Relaxed point defects in MgSiO3 (P-1)

Each is one defect in a periodic cell, named by the atoms that it adds and removes. Nearby atoms may have rearranged, and its site needn't be the most stable one. Unless it was free, the lattice is the bulk crystal's, which may come from another functional.

One interstitial He atom (HeMg6O18Si6), relaxed in r2SCAN with the lattice free:
31
Lattice="1.3669 -6.9461 0.017 -7.4411 -0.3625 0.1197 1.1636 -3.2893 -6.4749" pbc="T T T"
Si -2.925 -5.462 -6.285
O -3.385 -7.037 -6.09
O -4.257 -4.497 -6.047
O -1.801 -5.084 -5.184
O -0.928 -8.719 -5.01
O -3.794 -9.322 -4.89
O 0.829 -4.2 -4.871
Mg -0.889 -3.273 -4.855
Mg 0.178 -6.085 -4.833
Si -4.106 -7.738 -4.734
Si -5.115 -3.984 -4.707
O -5.641 -7.449 -4.638
O -3.204 -7.236 -3.463
O -4.251 -4.379 -3.412
Mg -2.434 -5.297 -3.208
Mg -1.558 -8.536 -3.123
O -0.616 -6.436 -2.977
O -1.598 -3.375 -2.95
He -6.286 -1.787 -2.631
Si 0.315 -6.681 -1.666
O 0.782 -3.366 -1.688
Mg -4.97 -4.584 -1.555
Si -0.714 -2.951 -1.648
Mg -3.905 -7.351 -1.53
O -5.643 -6.464 -1.527
O -1.004 -1.353 -1.508
O -3.849 -1.885 -1.369
O -3.007 -5.559 -1.196
O -0.561 -6.152 -0.354
O -1.467 -3.598 -0.295
Si -1.886 -5.178 -0.098
